Relaxed surfaces of InBeF5 (Pnma)

Miller indices refer to the conventional cell with roughly a = 7.8 Å, b = 6.7 Å, c = 7.0 Å. A slab's termination, or an adsorbate's site, needn't be the most stable one. Unless it was free, the lattice is the bulk crystal's, which may come from another functional.

A (100) slab (8 Be, 40 F and 8 In atoms), relaxed in r2SCAN+rVV10:
56
Lattice="6.6542 0 0 0 6.9799 0 0 0 29.3796" pbc="T T F"
F 4.991 3.663 6.786
F 0.376 5.734 7.465
F 2.951 5.734 7.465
F 1.664 1.031 7.743
In 4.991 5.285 7.816
Be 1.664 6.435 7.972
F 4.991 0.241 8.473
F 1.664 6.489 9.537
Be 4.991 1.134 9.745
F 3.705 1.981 9.713
F 6.276 1.981 9.713
In 1.664 1.627 9.756
F 4.991 4.677 9.785
F 1.664 3.612 10.406
F 4.991 0.262 11.03
F 1.664 1.041 11.722
Be 1.664 4.474 11.708
F 0.394 5.345 11.778
F 2.933 5.345 11.778
In 4.991 5.298 11.767
F 4.991 3.306 12.392
F 1.664 3.563 12.979
F 3.727 1.481 13.612
F 6.254 1.481 13.612
Be 4.991 2.357 13.632
In 1.664 1.614 13.689
F 4.991 5.831 13.761
F 1.664 6.671 14.436
F 4.991 3.181 14.943
F 1.664 2.341 15.619
In 4.991 5.104 15.69
Be 1.664 5.847 15.747
F 0.4 4.971 15.767
F 2.927 4.971 15.767
F 4.991 0.073 16.401
F 1.664 6.796 16.988
In 1.664 1.808 17.613
F 3.721 1.855 17.601
F 6.26 1.855 17.601
Be 4.991 0.984 17.672
F 4.991 4.531 17.658
F 1.664 3.752 18.35
F 4.991 0.122 18.973
F 1.664 1.187 19.595
Be 1.664 4.624 19.635
In 4.991 5.117 19.624
F 0.378 5.471 19.667
F 2.949 5.471 19.667
F 4.991 2.999 19.843
F 1.664 3.731 20.906
Be 4.991 2.945 21.407
In 1.664 1.795 21.564
F 4.991 4.521 21.636
F 3.703 2.244 21.915
F 6.278 2.244 21.915
F 1.664 0.173 22.594

A (001) slab (8 Be, 40 F and 8 In atoms), relaxed in r2SCAN+rVV10:
56
Lattice="6.6542 0 0 0 7.8364 0 0 0 28.7815" pbc="T T F"
F 0.332 0.754 7.094
F 2.995 0.754 7.094
F 4.991 2.889 7.205
In 4.991 1.031 7.698
Be 1.664 0.797 7.897
F 4.991 6.877 8.368
F 1.664 2.074 8.797
F 1.664 7.392 8.82
F 4.991 0.9 9.788
Be 4.991 7.166 9.926
F 1.664 4.809 10.075
In 1.664 2.857 10.724
F 3.717 3.023 10.681
F 6.264 3.023 10.681
F 3.741 6.688 10.679
F 6.24 6.688 10.679
In 1.664 6.743 10.775
F 1.664 0.891 11.386
Be 4.991 2.954 11.542
F 4.991 1.662 12.409
F 4.991 4.194 12.486
F 1.664 3.526 12.709
F 1.664 6.07 12.725
Be 1.664 4.791 13.618
F 4.991 6.785 13.718
F 0.407 0.884 14.272
F 2.92 0.884 14.272
In 4.991 0.926 14.335
In 4.991 4.844 14.447
F 0.407 4.802 14.51
F 2.92 4.802 14.51
F 4.991 2.867 15.064
Be 1.664 0.873 15.164
F 1.664 2.152 16.056
F 1.664 7.444 16.072
F 4.991 0.276 16.295
F 4.991 5.58 16.373
Be 4.991 6.872 17.239
F 1.664 4.809 17.395
In 1.664 2.825 18.006
F 3.741 2.77 18.103
F 6.24 2.77 18.103
In 1.664 6.775 18.057
F 3.717 6.941 18.1
F 6.264 6.941 18.1
F 1.664 0.891 18.706
Be 4.991 3.248 18.855
F 4.991 4.818 18.993
F 1.664 3.474 19.961
F 1.664 5.992 19.985
F 4.991 2.959 20.413
Be 1.664 4.715 20.885
In 4.991 4.949 21.084
F 4.991 6.807 21.576
F 0.332 4.672 21.687
F 2.995 4.672 21.687

A (102) slab (16 Be, 80 F and 16 In atoms), relaxed in r2SCAN+rVV10 with the first 46 atoms held:
112
Lattice="6.6542 0 0 0 17.1569 0 0 0 27.0823" pbc="T T F"
Be 4.991 16.533 11.32
F 0.402 5.662 11.375
F 2.925 5.662 11.375
F 4.991 7.769 11.381
In 4.991 5.705 11.466
F 4.991 10.887 11.567
F 4.991 0.873 11.74
Be 4.991 12.431 11.742
F 4.991 3.684 11.839
F 1.664 14.834 12.056
F 1.664 0.487 12.154
Be 1.664 6.086 12.152
F 1.664 7.63 12.327
In 1.664 12.812 12.428
F 1.664 10.748 12.513
F 3.729 12.855 12.519
F 6.252 12.855 12.519
Be 1.664 1.985 12.574
F 4.991 15.63 12.585
In 4.991 2.24 13.316
F 0.402 2.279 13.409
F 2.925 2.279 13.409
F 1.664 5.396 13.546
F 4.991 5.963 13.536
F 3.729 9.08 13.673
F 6.252 9.08 13.673
In 1.664 9.119 13.766
Be 4.991 9.374 14.509
F 1.664 12.886 14.498
F 4.991 0.61 14.569
F 0.402 15.66 14.563
F 2.925 15.66 14.563
In 4.991 15.703 14.654
F 4.991 3.729 14.755
Be 4.991 5.272 14.93
F 4.991 10.872 14.928
F 4.991 13.682 15.027
F 1.664 7.675 15.244
F 1.664 10.485 15.342
Be 1.664 16.084 15.34
F 1.664 0.471 15.515
In 1.664 5.654 15.616
F 1.664 3.589 15.701
F 3.729 5.697 15.707
F 6.252 5.697 15.707
Be 1.664 11.983 15.762
F 4.991 14.226 6.885
F 1.664 3.978 7.266
F 3.665 6.108 7.377
F 6.317 6.108 7.377
F 1.664 8.191 7.652
In 1.664 6.046 7.949
Be 4.991 6.421 8.149
F 0.405 12.74 8.253
F 2.922 12.74 8.253
In 4.991 12.915 8.29
F 4.991 0.585 8.546
F 4.991 7.901 8.571
F 4.991 10.877 8.6
Be 4.991 1.955 8.842
F 3.744 2.785 8.997
F 6.237 2.785 8.997
Be 1.664 13.202 8.994
In 1.664 2.798 9.084
F 1.664 0.745 9.201
Be 1.664 8.644 9.188
F 1.664 14.752 9.174
F 4.991 5.514 9.408
F 1.664 4.758 9.542
F 1.664 7.206 9.728
F 0.402 9.398 9.72
F 2.925 9.398 9.72
In 4.991 9.392 10.053
F 1.664 12.516 10.39
F 4.991 13.162 10.352
F 3.717 16.214 10.516
F 6.264 16.214 10.516
In 1.664 16.289 10.562
F 1.664 2.748 11.214
F 4.991 8.611 15.868
In 4.991 12.226 16.521
F 0.39 12.301 16.566
F 2.937 12.301 16.566
F 1.664 15.354 16.731
F 4.991 16 16.692
In 1.664 1.966 17.029
F 3.729 1.96 17.363
F 6.252 1.96 17.363
F 4.991 4.152 17.354
F 4.991 6.601 17.54
F 1.664 5.844 17.674
Be 4.991 2.715 17.894
F 4.991 10.614 17.881
F 4.991 13.764 17.908
In 4.991 8.56 17.998
F 0.417 8.573 18.086
F 2.91 8.573 18.086
Be 4.991 15.313 18.088
Be 1.664 9.403 18.24
F 1.664 0.482 18.483
F 1.664 3.457 18.511
F 1.664 10.774 18.536
In 1.664 15.6 18.793
F 3.732 15.775 18.829
F 6.249 15.775 18.829
Be 1.664 4.938 18.933
In 4.991 5.313 19.134
F 4.991 3.167 19.43
F 0.338 5.251 19.706
F 2.989 5.251 19.706
F 4.991 7.38 19.816
F 1.664 14.289 20.197

A (011) slab (12 Be, 60 F and 12 In atoms), relaxed in r2SCAN+rVV10:
84
Lattice="7.8364 0 0 0 9.6435 0 0 0 27.903" pbc="T T F"
F 6.136 1.221 7.467
F 4.674 3.338 7.523
F 5.619 6.043 7.467
F 7.081 8.16 7.523
Be 4.812 1.873 7.634
Be 6.943 6.695 7.634
F 3.683 0.953 7.845
F 0.235 5.774 7.845
F 2.447 4.527 8.439
F 1.471 9.349 8.439
F 0.415 2.236 8.498
F 3.503 7.058 8.498
In 7.355 0.212 8.903
In 4.399 5.033 8.903
In 0.588 4.154 9.29
In 3.33 8.976 9.29
F 6.389 4.313 9.394
F 5.365 9.135 9.394
F 4.031 3.411 10.247
F 7.723 8.233 10.247
F 3.099 1.031 10.539
F 6.875 1.382 10.535
F 0.819 5.853 10.539
F 4.88 6.204 10.535
F 1.577 3.111 10.79
F 2.341 7.933 10.79
Be 3.007 2.517 11.002
Be 0.911 7.339 11.002
Be 6.855 1.55 12.065
Be 4.9 6.372 12.065
F 6.914 3.067 12.341
F 4.841 7.889 12.341
F 3.278 2.633 12.529
F 0.641 7.455 12.529
F 0.246 0.826 12.683
F 5.549 0.969 12.651
F 3.672 5.648 12.683
F 6.206 5.791 12.651
F 1.161 4.639 13.44
F 2.757 9.46 13.44
In 7.012 4.386 13.937
In 4.743 9.208 13.937
In 3.093 4.106 13.966
In 0.825 8.928 13.966
F 5.08 3.854 14.463
F 6.675 8.675 14.463
F 7.591 2.844 15.22
F 4.164 7.666 15.22
F 2.288 2.701 15.252
F 1.631 7.523 15.252
F 4.559 1.037 15.374
F 7.196 5.859 15.374
F 0.922 0.604 15.562
F 2.996 5.426 15.562
Be 0.981 2.12 15.838
Be 2.937 6.942 15.838
Be 4.829 1.154 16.901
Be 6.925 5.975 16.901
F 6.26 0.56 17.113
F 5.495 5.381 17.113
F 0.962 2.289 17.368
F 4.738 2.639 17.364
F 2.956 7.11 17.368
F 7.017 7.461 17.364
F 3.805 0.259 17.656
F 0.113 5.081 17.656
F 2.471 4.179 18.509
F 1.447 9.001 18.509
In 4.506 4.338 18.614
In 7.248 9.16 18.614
In 0.481 3.459 19
In 3.437 8.281 19
F 7.421 1.434 19.405
F 4.333 6.256 19.405
F 6.365 3.965 19.464
F 5.389 8.787 19.464
F 4.153 2.718 20.058
F 7.601 7.54 20.058
Be 3.024 1.797 20.27
Be 0.894 6.619 20.27
F 3.162 0.333 20.38
F 1.701 2.449 20.436
F 0.756 5.154 20.38
F 2.218 7.271 20.436

A (011) slab (20 Be, 100 F and 20 In atoms), relaxed in r2SCAN+rVV10 with the first 56 atoms held:
140
Lattice="7.8364 0 0 0 9.6435 0 0 0 37.5356" pbc="T T F"
In 3.051 4.144 14.048
In 0.868 8.966 14.048
F 5.049 3.796 14.381
F 6.706 8.618 14.381
F 7.576 2.903 15.232
F 4.179 7.725 15.232
F 4.784 1.024 15.28
F 6.971 5.846 15.28
F 2.276 2.755 15.373
F 1.642 7.576 15.373
F 0.866 0.675 15.613
F 3.053 5.497 15.613
Be 0.937 2.185 15.917
Be 2.982 7.006 15.917
Be 4.855 1.256 16.803
Be 6.9 6.077 16.803
F 4.784 2.765 17.107
F 6.971 7.587 17.107
F 6.194 0.686 17.346
F 5.561 5.507 17.346
F 0.866 2.416 17.439
F 3.053 7.238 17.439
F 3.657 0.537 17.487
F 0.261 5.359 17.487
F 2.788 4.466 18.338
F 1.13 9.288 18.338
In 4.786 4.118 18.671
In 6.969 8.939 18.671
In 0.868 3.914 18.865
In 3.051 8.736 18.865
F 6.706 3.566 19.197
F 5.049 8.387 19.197
F 4.179 2.673 20.048
F 7.576 7.495 20.048
F 6.971 0.794 20.096
F 4.784 5.615 20.096
F 1.642 2.524 20.19
F 2.276 7.346 20.19
F 3.053 0.445 20.429
F 0.866 5.267 20.429
Be 2.982 1.954 20.733
Be 0.937 6.776 20.733
Be 6.9 1.025 21.619
Be 4.855 5.847 21.619
F 6.971 2.535 21.923
F 4.784 7.357 21.923
F 5.561 0.455 22.162
F 6.194 5.277 22.162
F 0.261 0.307 22.304
F 3.053 2.186 22.255
F 3.657 5.129 22.304
F 0.866 7.008 22.255
F 1.13 4.236 23.155
F 2.788 9.058 23.155
In 6.969 3.887 23.487
In 4.786 8.709 23.487
F 6.139 1.195 7.459
F 4.684 3.32 7.526
F 5.615 6.017 7.459
F 7.071 8.142 7.526
Be 4.823 1.856 7.641
Be 6.932 6.678 7.641
F 3.688 0.949 7.873
F 0.231 5.771 7.873
F 2.434 4.517 8.438
F 1.484 9.338 8.438
F 0.405 2.245 8.481
F 3.513 7.067 8.481
In 7.37 0.188 8.89
In 4.384 5.01 8.89
In 0.578 4.149 9.307
In 3.34 8.971 9.307
F 6.377 4.318 9.414
F 5.377 9.14 9.414
F 4.015 3.4 10.265
F 7.739 8.222 10.265
F 6.956 1.353 10.528
F 4.798 6.175 10.528
F 3.099 1.021 10.584
F 0.819 5.843 10.584
F 1.559 3.093 10.795
F 2.359 7.915 10.795
Be 2.993 2.516 11.039
Be 0.925 7.338 11.039
Be 6.891 1.524 12.048
Be 4.863 6.346 12.048
F 6.935 3.05 12.284
F 4.819 7.872 12.284
F 5.558 0.952 12.574
F 3.213 2.678 12.576
F 6.196 5.773 12.574
F 0.705 7.5 12.576
F 0.26 0.84 12.739
F 3.658 5.662 12.739
F 1.135 4.686 13.502
F 2.783 9.507 13.502
In 6.968 4.358 13.867
In 4.786 9.18 13.867
In 3.05 3.674 23.669
In 0.868 8.495 23.669
F 5.053 3.346 24.033
F 6.702 8.168 24.033
F 7.576 2.37 24.797
F 4.179 7.192 24.797
F 4.623 0.532 24.96
F 2.278 2.258 24.962
F 7.132 5.354 24.96
F 1.64 7.08 24.962
F 0.901 0.16 25.252
F 3.017 4.981 25.252
Be 0.945 1.686 25.487
Be 2.973 6.508 25.487
Be 4.843 0.694 26.496
Be 6.912 5.516 26.496
F 6.277 0.117 26.74
F 5.478 4.939 26.74
F 0.88 1.857 27.008
F 4.737 2.189 26.952
F 3.038 6.678 27.008
F 7.018 7.011 26.952
F 0.097 4.632 27.271
F 3.821 9.454 27.271
F 2.459 3.714 28.121
F 1.459 8.535 28.121
In 4.496 3.882 28.229
In 7.259 8.704 28.229
In 0.466 3.022 28.646
In 3.452 7.844 28.646
F 7.431 0.965 29.055
F 6.352 3.515 29.098
F 4.323 5.787 29.055
F 5.403 8.337 29.098
F 4.149 2.261 29.663
F 7.606 7.082 29.663
Be 3.014 1.354 29.895
Be 0.905 6.176 29.895
F 0.765 4.711 30.009
F 3.153 9.533 30.009
F 1.697 2.015 30.076
F 2.221 6.837 30.076
